Relaxed surfaces of CaMnB2O6 (R-3)

Miller indices refer to the conventional cell with roughly a = 4.8 Å, c = 15.6 Å. A slab's termination, or an adsorbate's site, needn't be the most stable one. Unless it was free, the lattice is the bulk crystal's, which may come from another functional.

A (10-14) slab (12 B, 6 Ca, 6 Mn and 36 O atoms), relaxed in r2SCAN:
60
Lattice="4.7151 0 0 0 15.0594 0 0 0 22.6955" pbc="T T F"
O 0.35 3.834 7.772
O 0.35 11.364 7.772
O 3.732 0.176 7.944
O 3.732 7.706 7.944
Ca 2.37 2.964 8.422
B 4.665 4.938 8.378
Ca 2.37 10.493 8.422
B 4.665 12.468 8.378
O 1.29 0.795 8.454
O 3.264 5.185 8.463
O 1.29 8.325 8.454
O 3.264 12.715 8.463
B 4.649 0.874 8.689
Mn 2.345 6.77 8.696
B 4.649 8.404 8.689
Mn 2.345 14.3 8.696
O 0.767 5.817 9.11
O 0.767 13.347 9.11
O 4.139 1.772 9.604
O 4.139 9.301 9.604
O 2.856 7.004 10.423
O 2.856 14.534 10.423
O 1.53 3.08 10.67
O 1.53 10.61 10.67
B 2.336 0.476 11.244
B 2.336 8.006 11.244
Mn 0 2.14 11.348
O 3.733 3.756 11.305
Ca 0 5.905 11.348
Mn 0 9.67 11.348
O 3.733 11.285 11.305
Ca 0 13.435 11.348
O 0.982 0.525 11.39
O 0.982 8.055 11.39
B 2.379 3.805 11.451
B 2.379 11.335 11.451
O 3.185 1.2 12.025
O 3.185 8.73 12.025
O 1.859 4.807 12.273
O 1.859 12.336 12.273
O 0.576 2.509 13.092
O 0.576 10.039 13.092
O 3.948 5.993 13.585
O 3.948 13.523 13.585
B 0.066 3.406 14.006
Mn 2.37 5.04 14
B 0.066 10.936 14.006
Mn 2.37 12.57 14
O 3.425 3.486 14.242
O 1.451 6.625 14.232
O 3.425 11.015 14.242
O 1.451 14.155 14.232
Ca 2.345 1.317 14.274
B 0.05 6.872 14.318
Ca 2.345 8.847 14.274
B 0.05 14.402 14.318
O 0.983 4.104 14.751
O 0.983 11.634 14.751
O 4.365 0.447 14.924
O 4.365 7.976 14.924

A (10-14) slab with H2O added as an adsorbate (24 B, 12 Ca, 2 H, 12 Mn and 73 O atoms), relaxed in r2SCAN with the first 72 atoms held:
123
Lattice="9.4302 0 0 0 15.0594 0 0 0 22.6955" pbc="T T F"
O 0.35 3.834 6.522
O 5.065 3.834 6.522
O 0.35 11.364 6.522
O 5.065 11.364 6.522
O 3.732 0.176 6.694
O 8.447 0.176 6.694
O 3.732 7.706 6.694
O 8.447 7.706 6.694
B 4.665 4.938 7.128
B 9.38 4.938 7.128
B 4.665 12.468 7.128
B 9.38 12.468 7.128
O 1.29 0.795 7.204
O 6.005 0.795 7.204
Ca 2.37 2.964 7.172
Ca 7.085 2.964 7.172
O 3.264 5.185 7.213
O 7.979 5.185 7.213
O 1.29 8.325 7.204
O 6.005 8.325 7.204
Ca 2.37 10.493 7.172
Ca 7.085 10.493 7.172
O 3.264 12.715 7.213
O 7.979 12.715 7.213
B 4.649 0.874 7.439
B 9.364 0.874 7.439
Mn 2.345 6.77 7.446
Mn 7.06 6.77 7.446
B 4.649 8.404 7.439
B 9.364 8.404 7.439
Mn 2.345 14.3 7.446
Mn 7.06 14.3 7.446
O 0.767 5.817 7.86
O 5.482 5.817 7.86
O 0.767 13.347 7.86
O 5.482 13.347 7.86
O 4.139 1.772 8.354
O 8.854 1.772 8.354
O 4.139 9.301 8.354
O 8.854 9.301 8.354
O 2.856 7.004 9.173
O 7.571 7.004 9.173
O 2.856 14.534 9.173
O 7.571 14.534 9.173
O 1.53 3.08 9.42
O 6.245 3.08 9.42
O 1.53 10.61 9.42
O 6.245 10.61 9.42
B 2.336 0.476 9.994
B 7.051 0.476 9.994
B 2.336 8.006 9.994
B 7.051 8.006 9.994
O 0.982 0.525 10.14
O 5.697 0.525 10.14
Mn 0 2.14 10.098
Mn 4.715 2.14 10.098
O 3.733 3.756 10.055
O 8.448 3.756 10.055
Ca 0 5.905 10.098
Ca 4.715 5.905 10.098
O 0.982 8.055 10.14
O 5.697 8.055 10.14
Mn 0 9.67 10.098
Mn 4.715 9.67 10.098
O 3.733 11.285 10.055
O 8.448 11.285 10.055
Ca 0 13.435 10.098
Ca 4.715 13.435 10.098
B 2.379 3.805 10.201
B 7.094 3.805 10.201
B 2.379 11.335 10.201
B 7.094 11.335 10.201
O 3.183 1.204 10.776
O 7.903 1.204 10.77
O 3.187 8.726 10.776
O 7.901 8.726 10.775
O 1.856 4.801 11.026
O 6.565 4.797 11.028
O 1.859 12.306 11.045
O 6.571 12.343 11.018
O 0.56 2.518 11.845
O 5.31 10.038 11.846
O 5.278 2.46 11.878
O 0.537 10.033 11.854
O 3.942 5.986 12.335
O 8.652 5.996 12.336
O 3.951 13.514 12.25
O 8.606 13.571 12.338
B 4.764 10.93 12.741
B 0.039 10.963 12.744
Mn 7.056 12.605 12.743
B 0.061 3.42 12.762
B 4.775 3.39 12.767
Mn 2.37 5.038 12.752
Mn 7.073 5.048 12.753
Mn 2.374 12.586 12.82
O 1.425 14.188 12.861
Ca 2.283 1.317 13.018
Ca 7.143 1.329 12.994
O 3.418 3.474 12.997
O 8.136 3.5 13.002
O 1.446 6.618 12.979
O 6.153 6.632 12.984
Ca 2.316 8.85 13.009
Ca 7.078 8.843 13.001
O 3.408 10.978 12.954
O 8.098 11.053 12.966
O 6.115 14.217 12.974
B 0.049 14.425 13.044
B 0.046 6.866 13.073
B 4.748 6.874 13.072
B 4.71 14.352 13.064
O 0.982 4.104 13.509
O 5.687 4.107 13.5
O 0.928 11.657 13.506
O 5.641 11.679 13.499
O 9.114 0.469 13.685
O 4.336 7.969 13.681
O 9.082 7.966 13.688
O 4.156 0.206 13.87
H 3.352 13.94 14.64
O 2.967 13.015 14.713
H 3.723 12.429 14.874

A (10-14) slab with H2O added as an adsorbate (24 B, 12 Ca, 2 H, 12 Mn and 73 O atoms), relaxed in r2SCAN with the first 72 atoms held:
123
Lattice="9.4302 0 0 0 15.0594 0 0 0 22.6955" pbc="T T F"
O 0.35 3.834 6.522
O 5.065 3.834 6.522
O 0.35 11.364 6.522
O 5.065 11.364 6.522
O 3.732 0.176 6.694
O 8.447 0.176 6.694
O 3.732 7.706 6.694
O 8.447 7.706 6.694
B 4.665 4.938 7.128
B 9.38 4.938 7.128
B 4.665 12.468 7.128
B 9.38 12.468 7.128
O 1.29 0.795 7.204
O 6.005 0.795 7.204
Ca 2.37 2.964 7.172
Ca 7.085 2.964 7.172
O 3.264 5.185 7.213
O 7.979 5.185 7.213
O 1.29 8.325 7.204
O 6.005 8.325 7.204
Ca 2.37 10.493 7.172
Ca 7.085 10.493 7.172
O 3.264 12.715 7.213
O 7.979 12.715 7.213
B 4.649 0.874 7.439
B 9.364 0.874 7.439
Mn 2.345 6.77 7.446
Mn 7.06 6.77 7.446
B 4.649 8.404 7.439
B 9.364 8.404 7.439
Mn 2.345 14.3 7.446
Mn 7.06 14.3 7.446
O 0.767 5.817 7.86
O 5.482 5.817 7.86
O 0.767 13.347 7.86
O 5.482 13.347 7.86
O 4.139 1.772 8.354
O 8.854 1.772 8.354
O 4.139 9.301 8.354
O 8.854 9.301 8.354
O 2.856 7.004 9.173
O 7.571 7.004 9.173
O 2.856 14.534 9.173
O 7.571 14.534 9.173
O 1.53 3.08 9.42
O 6.245 3.08 9.42
O 1.53 10.61 9.42
O 6.245 10.61 9.42
B 2.336 0.476 9.994
B 7.051 0.476 9.994
B 2.336 8.006 9.994
B 7.051 8.006 9.994
O 0.982 0.525 10.14
O 5.697 0.525 10.14
Mn 0 2.14 10.098
Mn 4.715 2.14 10.098
O 3.733 3.756 10.055
O 8.448 3.756 10.055
Ca 0 5.905 10.098
Ca 4.715 5.905 10.098
O 0.982 8.055 10.14
O 5.697 8.055 10.14
Mn 0 9.67 10.098
Mn 4.715 9.67 10.098
O 3.733 11.285 10.055
O 8.448 11.285 10.055
Ca 0 13.435 10.098
Ca 4.715 13.435 10.098
B 2.379 3.805 10.201
B 7.094 3.805 10.201
B 2.379 11.335 10.201
B 7.094 11.335 10.201
O 3.185 1.202 10.773
O 7.9 1.202 10.775
O 3.193 8.731 10.764
O 7.898 8.728 10.78
O 1.863 4.814 11.026
O 6.561 4.792 11.021
O 1.857 12.341 11.016
O 6.575 12.335 11.024
O 0.585 2.507 11.843
O 5.272 2.508 11.846
O 5.271 10.063 11.84
O 0.581 10.008 11.866
O 8.668 5.931 12.298
O 3.945 13.549 12.329
O 8.66 13.528 12.327
O 3.913 6.058 12.365
Mn 7.09 5.003 12.74
Mn 2.361 12.597 12.74
Mn 7.095 12.569 12.748
B 0.066 3.393 12.76
B 4.767 3.415 12.755
Mn 2.344 5.07 12.761
B 0.07 10.929 12.753
B 4.778 10.97 12.755
O 6.194 6.582 12.921
Ca 2.367 1.324 13.013
Ca 7.038 1.313 13.037
O 3.409 3.518 12.977
O 8.141 3.455 13.004
O 1.387 6.654 13.024
Ca 6.958 8.836 13.039
O 8.141 11.003 12.997
O 3.425 11.059 12.997
O 1.443 14.185 12.965
O 6.172 14.152 12.979
B 9.406 6.8 13.111
B 4.816 6.876 13.059
Ca 2.502 8.847 13.058
B 0.038 14.414 13.064
B 4.774 14.41 13.065
O 0.973 4.111 13.502
O 5.688 4.097 13.504
O 5.705 11.643 13.506
O 0.963 11.682 13.478
O 9.054 0.442 13.685
O 4.388 0.459 13.677
O 4.538 8.019 13.668
O 8.854 7.781 13.818
H 0.465 8.57 14.733
O 1.289 9.057 15.053
H 1.015 9.932 15.341

A (10-14) slab with NH3 added as an adsorbate (24 B, 12 Ca, 3 H, 12 Mn, 1 N and 72 O atoms), relaxed in r2SCAN with the first 72 atoms held:
124
Lattice="9.4302 0 0 0 15.0594 0 0 0 22.6955" pbc="T T F"
O 0.35 3.834 6.522
O 5.065 3.834 6.522
O 0.35 11.364 6.522
O 5.065 11.364 6.522
O 3.732 0.176 6.694
O 8.447 0.176 6.694
O 3.732 7.706 6.694
O 8.447 7.706 6.694
B 4.665 4.938 7.128
B 9.38 4.938 7.128
B 4.665 12.468 7.128
B 9.38 12.468 7.128
O 1.29 0.795 7.204
O 6.005 0.795 7.204
Ca 2.37 2.964 7.172
Ca 7.085 2.964 7.172
O 3.264 5.185 7.213
O 7.979 5.185 7.213
O 1.29 8.325 7.204
O 6.005 8.325 7.204
Ca 2.37 10.493 7.172
Ca 7.085 10.493 7.172
O 3.264 12.715 7.213
O 7.979 12.715 7.213
B 4.649 0.874 7.439
B 9.364 0.874 7.439
Mn 2.345 6.77 7.446
Mn 7.06 6.77 7.446
B 4.649 8.404 7.439
B 9.364 8.404 7.439
Mn 2.345 14.3 7.446
Mn 7.06 14.3 7.446
O 0.767 5.817 7.86
O 5.482 5.817 7.86
O 0.767 13.347 7.86
O 5.482 13.347 7.86
O 4.139 1.772 8.354
O 8.854 1.772 8.354
O 4.139 9.301 8.354
O 8.854 9.301 8.354
O 2.856 7.004 9.173
O 7.571 7.004 9.173
O 2.856 14.534 9.173
O 7.571 14.534 9.173
O 1.53 3.08 9.42
O 6.245 3.08 9.42
O 1.53 10.61 9.42
O 6.245 10.61 9.42
B 2.336 0.476 9.994
B 7.051 0.476 9.994
B 2.336 8.006 9.994
B 7.051 8.006 9.994
O 0.982 0.525 10.14
O 5.697 0.525 10.14
Mn 0 2.14 10.098
Mn 4.715 2.14 10.098
O 3.733 3.756 10.055
O 8.448 3.756 10.055
Ca 0 5.905 10.098
Ca 4.715 5.905 10.098
O 0.982 8.055 10.14
O 5.697 8.055 10.14
Mn 0 9.67 10.098
Mn 4.715 9.67 10.098
O 3.733 11.285 10.055
O 8.448 11.285 10.055
Ca 0 13.435 10.098
Ca 4.715 13.435 10.098
B 2.379 3.805 10.201
B 7.094 3.805 10.201
B 2.379 11.335 10.201
B 7.094 11.335 10.201
O 3.185 1.205 10.773
O 7.901 1.203 10.773
O 3.189 8.724 10.775
O 7.902 8.725 10.775
O 1.855 4.802 11.025
O 6.568 4.8 11.027
O 1.869 12.317 11.038
O 6.569 12.34 11.019
O 0.561 2.511 11.849
O 5.315 10.027 11.843
O 5.279 2.483 11.864
O 0.547 10.037 11.854
O 3.94 5.992 12.336
O 8.651 5.999 12.337
O 3.95 13.535 12.296
O 8.623 13.545 12.332
B 4.77 10.923 12.735
Mn 7.064 12.591 12.742
B 0.06 3.415 12.762
B 4.775 3.399 12.764
Mn 2.367 5.041 12.75
Mn 7.074 5.048 12.753
B 0.048 10.953 12.756
Mn 2.388 12.588 12.835
O 3.411 10.97 12.93
O 1.419 14.194 12.91
Ca 2.319 1.319 12.986
Ca 7.099 1.328 13.004
O 3.418 3.483 12.995
O 8.135 3.497 13.001
O 1.443 6.621 12.98
O 6.152 6.631 12.989
Ca 2.323 8.846 12.989
Ca 7.078 8.842 12.997
O 8.11 11.039 12.981
O 6.14 14.195 12.982
B 0.043 6.867 13.077
B 4.748 6.874 13.077
B 0.033 14.417 13.056
B 4.738 14.392 13.07
O 0.979 4.107 13.507
O 5.689 4.106 13.503
O 0.939 11.637 13.533
O 5.65 11.662 13.497
O 9.059 0.441 13.705
O 4.337 7.967 13.692
O 9.078 7.964 13.698
O 4.258 0.34 13.795
N 2.932 12.936 14.772
H 3.27 13.898 14.852
H 3.678 12.294 15.021
H 2.116 12.775 15.352

A (10-14) slab with NH3 added as an adsorbate (24 B, 12 Ca, 3 H, 12 Mn, 1 N and 72 O atoms), relaxed in r2SCAN with the first 72 atoms held:
124
Lattice="9.4302 0 0 0 15.0594 0 0 0 22.6955" pbc="T T F"
O 0.35 3.834 6.522
O 5.065 3.834 6.522
O 0.35 11.364 6.522
O 5.065 11.364 6.522
O 3.732 0.176 6.694
O 8.447 0.176 6.694
O 3.732 7.706 6.694
O 8.447 7.706 6.694
B 4.665 4.938 7.128
B 9.38 4.938 7.128
B 4.665 12.468 7.128
B 9.38 12.468 7.128
O 1.29 0.795 7.204
O 6.005 0.795 7.204
Ca 2.37 2.964 7.172
Ca 7.085 2.964 7.172
O 3.264 5.185 7.213
O 7.979 5.185 7.213
O 1.29 8.325 7.204
O 6.005 8.325 7.204
Ca 2.37 10.493 7.172
Ca 7.085 10.493 7.172
O 3.264 12.715 7.213
O 7.979 12.715 7.213
B 4.649 0.874 7.439
B 9.364 0.874 7.439
Mn 2.345 6.77 7.446
Mn 7.06 6.77 7.446
B 4.649 8.404 7.439
B 9.364 8.404 7.439
Mn 2.345 14.3 7.446
Mn 7.06 14.3 7.446
O 0.767 5.817 7.86
O 5.482 5.817 7.86
O 0.767 13.347 7.86
O 5.482 13.347 7.86
O 4.139 1.772 8.354
O 8.854 1.772 8.354
O 4.139 9.301 8.354
O 8.854 9.301 8.354
O 2.856 7.004 9.173
O 7.571 7.004 9.173
O 2.856 14.534 9.173
O 7.571 14.534 9.173
O 1.53 3.08 9.42
O 6.245 3.08 9.42
O 1.53 10.61 9.42
O 6.245 10.61 9.42
B 2.336 0.476 9.994
B 7.051 0.476 9.994
B 2.336 8.006 9.994
B 7.051 8.006 9.994
O 0.982 0.525 10.14
O 5.697 0.525 10.14
Mn 0 2.14 10.098
Mn 4.715 2.14 10.098
O 3.733 3.756 10.055
O 8.448 3.756 10.055
Ca 0 5.905 10.098
Ca 4.715 5.905 10.098
O 0.982 8.055 10.14
O 5.697 8.055 10.14
Mn 0 9.67 10.098
Mn 4.715 9.67 10.098
O 3.733 11.285 10.055
O 8.448 11.285 10.055
Ca 0 13.435 10.098
Ca 4.715 13.435 10.098
B 2.379 3.805 10.201
B 7.094 3.805 10.201
B 2.379 11.335 10.201
B 7.094 11.335 10.201
O 3.192 1.202 10.765
O 7.899 1.2 10.778
O 3.186 8.731 10.773
O 7.9 8.731 10.775
O 1.857 4.81 11.017
O 6.574 4.806 11.024
O 1.861 12.341 11.025
O 6.564 12.324 11.022
O 5.277 2.527 11.841
O 0.582 10.036 11.843
O 5.276 10.036 11.846
O 0.577 2.485 11.862
O 3.944 6.015 12.329
O 8.66 6.001 12.329
O 8.67 13.468 12.306
O 3.922 13.569 12.357
Mn 7.091 5.041 12.749
Mn 2.363 5.061 12.741
Mn 7.092 12.541 12.741
B 0.067 3.402 12.754
B 4.779 3.433 12.754
B 0.067 10.924 12.762
B 4.772 10.942 12.758
Mn 2.349 12.593 12.759
O 6.189 14.119 12.936
Ca 6.989 1.305 13.032
O 3.426 3.523 12.991
O 8.139 3.48 12.996
O 1.444 6.648 12.97
O 6.168 6.626 12.981
Ca 7.046 8.843 13.027
Ca 2.363 8.855 13.013
O 3.415 11.039 12.985
O 8.142 10.989 13.005
O 1.401 14.172 13.025
Ca 2.453 1.32 13.065
B 0.041 6.882 13.067
B 4.769 6.879 13.069
B 4.805 14.402 13.063
B 9.419 14.352 13.104
O 0.966 4.14 13.486
O 5.702 4.113 13.506
O 0.978 11.633 13.506
O 5.693 11.626 13.506
O 4.497 0.472 13.679
O 4.376 7.981 13.686
O 9.06 7.972 13.689
O 8.901 0.306 13.778
H 0.659 1.128 15.164
N 1.543 1.613 15.346
H 1.332 2.579 15.567
H 1.981 1.196 16.158

A (10-14) slab (24 B, 12 Ca, 12 Mn and 72 O atoms), relaxed in HSE06+D4 with the first 72 atoms held:
120
Lattice="9.4302 0 0 0 15.0594 0 0 0 22.6955" pbc="T T F"
O 0.35 3.834 6.522
O 5.065 3.834 6.522
O 0.35 11.364 6.522
O 5.065 11.364 6.522
O 3.732 0.176 6.694
O 8.447 0.176 6.694
O 3.732 7.706 6.694
O 8.447 7.706 6.694
B 4.665 4.938 7.128
B 9.38 4.938 7.128
B 4.665 12.468 7.128
B 9.38 12.468 7.128
O 1.29 0.795 7.204
O 6.005 0.795 7.204
Ca 2.37 2.964 7.172
Ca 7.085 2.964 7.172
O 3.264 5.185 7.213
O 7.979 5.185 7.213
O 1.29 8.325 7.204
O 6.005 8.325 7.204
Ca 2.37 10.493 7.172
Ca 7.085 10.493 7.172
O 3.264 12.715 7.213
O 7.979 12.715 7.213
B 4.649 0.874 7.439
B 9.364 0.874 7.439
Mn 2.345 6.77 7.446
Mn 7.06 6.77 7.446
B 4.649 8.404 7.439
B 9.364 8.404 7.439
Mn 2.345 14.3 7.446
Mn 7.06 14.3 7.446
O 0.767 5.817 7.86
O 5.482 5.817 7.86
O 0.767 13.347 7.86
O 5.482 13.347 7.86
O 4.139 1.772 8.354
O 8.854 1.772 8.354
O 4.139 9.301 8.354
O 8.854 9.301 8.354
O 2.856 7.004 9.173
O 7.571 7.004 9.173
O 2.856 14.534 9.173
O 7.571 14.534 9.173
O 1.53 3.08 9.42
O 6.245 3.08 9.42
O 1.53 10.61 9.42
O 6.245 10.61 9.42
B 2.336 0.476 9.994
B 7.051 0.476 9.994
B 2.336 8.006 9.994
B 7.051 8.006 9.994
O 0.982 0.525 10.14
O 5.697 0.525 10.14
Mn 0 2.14 10.098
Mn 4.715 2.14 10.098
O 3.733 3.756 10.055
O 8.448 3.756 10.055
Ca 0 5.905 10.098
Ca 4.715 5.905 10.098
O 0.982 8.055 10.14
O 5.697 8.055 10.14
Mn 0 9.67 10.098
Mn 4.715 9.67 10.098
O 3.733 11.285 10.055
O 8.448 11.285 10.055
Ca 0 13.435 10.098
Ca 4.715 13.435 10.098
B 2.379 3.805 10.201
B 7.094 3.805 10.201
B 2.379 11.335 10.201
B 7.094 11.335 10.201
O 3.182 1.193 10.78
O 7.897 1.193 10.78
O 3.182 8.722 10.78
O 7.897 8.722 10.78
O 1.861 4.8 11.028
O 6.576 4.8 11.028
O 1.861 12.329 11.028
O 6.576 12.329 11.028
O 0.57 2.494 11.85
O 5.285 2.494 11.85
O 0.57 10.024 11.85
O 5.285 10.024 11.85
O 3.946 5.972 12.333
O 8.661 5.972 12.333
O 3.946 13.502 12.333
O 8.661 13.502 12.333
Mn 2.373 5.021 12.741
Mn 7.088 5.021 12.741
Mn 2.373 12.551 12.741
Mn 7.088 12.551 12.741
B 0.069 3.399 12.754
B 4.784 3.399 12.754
B 0.069 10.929 12.754
B 4.784 10.929 12.754
O 3.429 3.484 12.999
O 8.144 3.484 12.999
O 1.453 6.596 12.979
O 6.168 6.596 12.979
O 3.429 11.014 12.999
O 8.144 11.014 12.999
O 1.453 14.126 12.979
O 6.168 14.126 12.979
Ca 2.362 1.284 13.096
Ca 7.077 1.284 13.096
B 0.052 6.831 13.08
B 4.767 6.831 13.08
Ca 2.362 8.814 13.096
Ca 7.077 8.814 13.096
B 0.052 14.361 13.08
B 4.767 14.361 13.08
O 0.991 4.096 13.491
O 5.706 4.096 13.491
O 0.991 11.626 13.491
O 5.706 11.626 13.491
O 4.365 0.388 13.711
O 9.08 0.388 13.711
O 4.365 7.917 13.711
O 9.08 7.917 13.711

A (10-14) slab with H2O added as an adsorbate (24 B, 12 Ca, 2 H, 12 Mn and 73 O atoms), relaxed in HSE06+D4 with the first 72 atoms held:
123
Lattice="9.4302 0 0 0 15.0594 0 0 0 22.6955" pbc="T T F"
O 0.35 3.834 6.522
O 5.065 3.834 6.522
O 0.35 11.364 6.522
O 5.065 11.364 6.522
O 3.732 0.176 6.694
O 8.447 0.176 6.694
O 3.732 7.706 6.694
O 8.447 7.706 6.694
B 4.665 4.938 7.128
B 9.38 4.938 7.128
B 4.665 12.468 7.128
B 9.38 12.468 7.128
O 1.29 0.795 7.204
O 6.005 0.795 7.204
Ca 2.37 2.964 7.172
Ca 7.085 2.964 7.172
O 3.264 5.185 7.213
O 7.979 5.185 7.213
O 1.29 8.325 7.204
O 6.005 8.325 7.204
Ca 2.37 10.493 7.172
Ca 7.085 10.493 7.172
O 3.264 12.715 7.213
O 7.979 12.715 7.213
B 4.649 0.874 7.439
B 9.364 0.874 7.439
Mn 2.345 6.77 7.446
Mn 7.06 6.77 7.446
B 4.649 8.404 7.439
B 9.364 8.404 7.439
Mn 2.345 14.3 7.446
Mn 7.06 14.3 7.446
O 0.767 5.817 7.86
O 5.482 5.817 7.86
O 0.767 13.347 7.86
O 5.482 13.347 7.86
O 4.139 1.772 8.354
O 8.854 1.772 8.354
O 4.139 9.301 8.354
O 8.854 9.301 8.354
O 2.856 7.004 9.173
O 7.571 7.004 9.173
O 2.856 14.534 9.173
O 7.571 14.534 9.173
O 1.53 3.08 9.42
O 6.245 3.08 9.42
O 1.53 10.61 9.42
O 6.245 10.61 9.42
B 2.336 0.476 9.994
B 7.051 0.476 9.994
B 2.336 8.006 9.994
B 7.051 8.006 9.994
O 0.982 0.525 10.14
O 5.697 0.525 10.14
Mn 0 2.14 10.098
Mn 4.715 2.14 10.098
O 3.733 3.756 10.055
O 8.448 3.756 10.055
Ca 0 5.905 10.098
Ca 4.715 5.905 10.098
O 0.982 8.055 10.14
O 5.697 8.055 10.14
Mn 0 9.67 10.098
Mn 4.715 9.67 10.098
O 3.733 11.285 10.055
O 8.448 11.285 10.055
Ca 0 13.435 10.098
Ca 4.715 13.435 10.098
B 2.379 3.805 10.201
B 7.094 3.805 10.201
B 2.379 11.335 10.201
B 7.094 11.335 10.201
O 3.181 1.203 10.773
O 7.907 1.205 10.76
O 3.182 8.721 10.777
O 7.906 8.725 10.765
O 1.855 4.795 11.024
O 6.569 4.8 11.024
O 1.86 12.298 11.045
O 6.572 12.345 11.014
O 0.542 2.513 11.836
O 0.518 10.026 11.848
O 5.28 2.457 11.876
O 5.311 10.025 11.855
O 3.947 13.499 12.237
O 3.939 5.958 12.312
O 8.636 6.007 12.331
O 8.59 13.58 12.327
B 0.053 3.43 12.741
Mn 2.376 5.019 12.731
Mn 7.06 5.054 12.738
B 4.766 10.924 12.739
B 0.034 10.973 12.723
Mn 7.046 12.607 12.726
B 4.776 3.388 12.755
Mn 2.377 12.574 12.809
O 1.424 14.166 12.822
O 1.452 6.583 12.947
O 8.096 11.072 12.95
Ca 2.247 1.302 13.031
Ca 7.196 1.311 12.991
O 3.42 3.471 12.989
O 8.131 3.519 12.984
O 6.137 6.63 12.97
Ca 2.277 8.818 13.048
Ca 7.16 8.826 13.01
O 3.411 10.976 12.959
O 6.107 14.212 12.956
B 0.057 14.406 13.026
B 0.062 6.84 13.064
B 4.727 6.849 13.066
B 4.702 14.337 13.051
O 0.983 4.101 13.482
O 5.687 4.117 13.476
O 0.927 11.658 13.481
O 5.647 11.689 13.477
O 9.148 0.45 13.679
O 4.279 7.908 13.699
O 9.133 7.943 13.696
O 4.133 0.17 13.865
H 3.358 13.947 14.599
O 2.947 13.032 14.692
H 3.675 12.431 14.894

A (10-14) slab with NH3 added as an adsorbate (24 B, 12 Ca, 3 H, 12 Mn, 1 N and 72 O atoms), relaxed in HSE06+D4 with the first 72 atoms held:
124
Lattice="9.4302 0 0 0 15.0594 0 0 0 22.6955" pbc="T T F"
O 0.35 3.834 6.522
O 5.065 3.834 6.522
O 0.35 11.364 6.522
O 5.065 11.364 6.522
O 3.732 0.176 6.694
O 8.447 0.176 6.694
O 3.732 7.706 6.694
O 8.447 7.706 6.694
B 4.665 4.938 7.128
B 9.38 4.938 7.128
B 4.665 12.468 7.128
B 9.38 12.468 7.128
O 1.29 0.795 7.204
O 6.005 0.795 7.204
Ca 2.37 2.964 7.172
Ca 7.085 2.964 7.172
O 3.264 5.185 7.213
O 7.979 5.185 7.213
O 1.29 8.325 7.204
O 6.005 8.325 7.204
Ca 2.37 10.493 7.172
Ca 7.085 10.493 7.172
O 3.264 12.715 7.213
O 7.979 12.715 7.213
B 4.649 0.874 7.439
B 9.364 0.874 7.439
Mn 2.345 6.77 7.446
Mn 7.06 6.77 7.446
B 4.649 8.404 7.439
B 9.364 8.404 7.439
Mn 2.345 14.3 7.446
Mn 7.06 14.3 7.446
O 0.767 5.817 7.86
O 5.482 5.817 7.86
O 0.767 13.347 7.86
O 5.482 13.347 7.86
O 4.139 1.772 8.354
O 8.854 1.772 8.354
O 4.139 9.301 8.354
O 8.854 9.301 8.354
O 2.856 7.004 9.173
O 7.571 7.004 9.173
O 2.856 14.534 9.173
O 7.571 14.534 9.173
O 1.53 3.08 9.42
O 6.245 3.08 9.42
O 1.53 10.61 9.42
O 6.245 10.61 9.42
B 2.336 0.476 9.994
B 7.051 0.476 9.994
B 2.336 8.006 9.994
B 7.051 8.006 9.994
O 0.982 0.525 10.14
O 5.697 0.525 10.14
Mn 0 2.14 10.098
Mn 4.715 2.14 10.098
O 3.733 3.756 10.055
O 8.448 3.756 10.055
Ca 0 5.905 10.098
Ca 4.715 5.905 10.098
O 0.982 8.055 10.14
O 5.697 8.055 10.14
Mn 0 9.67 10.098
Mn 4.715 9.67 10.098
O 3.733 11.285 10.055
O 8.448 11.285 10.055
Ca 0 13.435 10.098
Ca 4.715 13.435 10.098
B 2.379 3.805 10.201
B 7.094 3.805 10.201
B 2.379 11.335 10.201
B 7.094 11.335 10.201
O 3.179 1.202 10.775
O 7.907 1.202 10.763
O 3.182 8.717 10.78
O 7.908 8.722 10.766
O 1.855 4.793 11.027
O 6.571 4.801 11.025
O 1.869 12.304 11.042
O 6.573 12.342 11.018
O 0.541 2.507 11.84
O 5.287 2.473 11.868
O 0.523 10.024 11.851
O 5.324 10.011 11.854
O 3.939 5.956 12.315
O 8.636 6.006 12.335
O 3.95 13.504 12.288
O 8.607 13.561 12.335
B 0.054 3.422 12.745
Mn 2.378 5.012 12.733
Mn 7.061 5.051 12.74
B 4.778 10.908 12.74
B 0.04 10.956 12.741
Mn 7.052 12.594 12.731
B 4.78 3.39 12.758
Mn 2.396 12.559 12.838
O 3.421 10.952 12.945
O 1.426 14.156 12.899
Ca 2.265 1.305 13.032
Ca 7.175 1.303 13.006
O 3.424 3.472 12.995
O 8.132 3.515 12.989
O 1.452 6.574 12.953
O 6.137 6.626 12.976
Ca 2.278 8.796 13.035
Ca 7.17 8.82 13.005
O 8.105 11.058 12.969
O 6.126 14.193 12.974
B 0.063 6.832 13.071
B 4.726 6.843 13.075
B 0.053 14.393 13.053
B 4.719 14.368 13.068
O 0.986 4.092 13.487
O 5.69 4.115 13.485
O 0.938 11.622 13.52
O 5.658 11.668 13.481
O 9.119 0.43 13.709
O 4.275 7.896 13.716
O 9.137 7.934 13.708
O 4.207 0.281 13.812
N 2.922 12.931 14.758
H 3.279 13.892 14.797
H 3.651 12.283 15.034
H 2.098 12.81 15.333
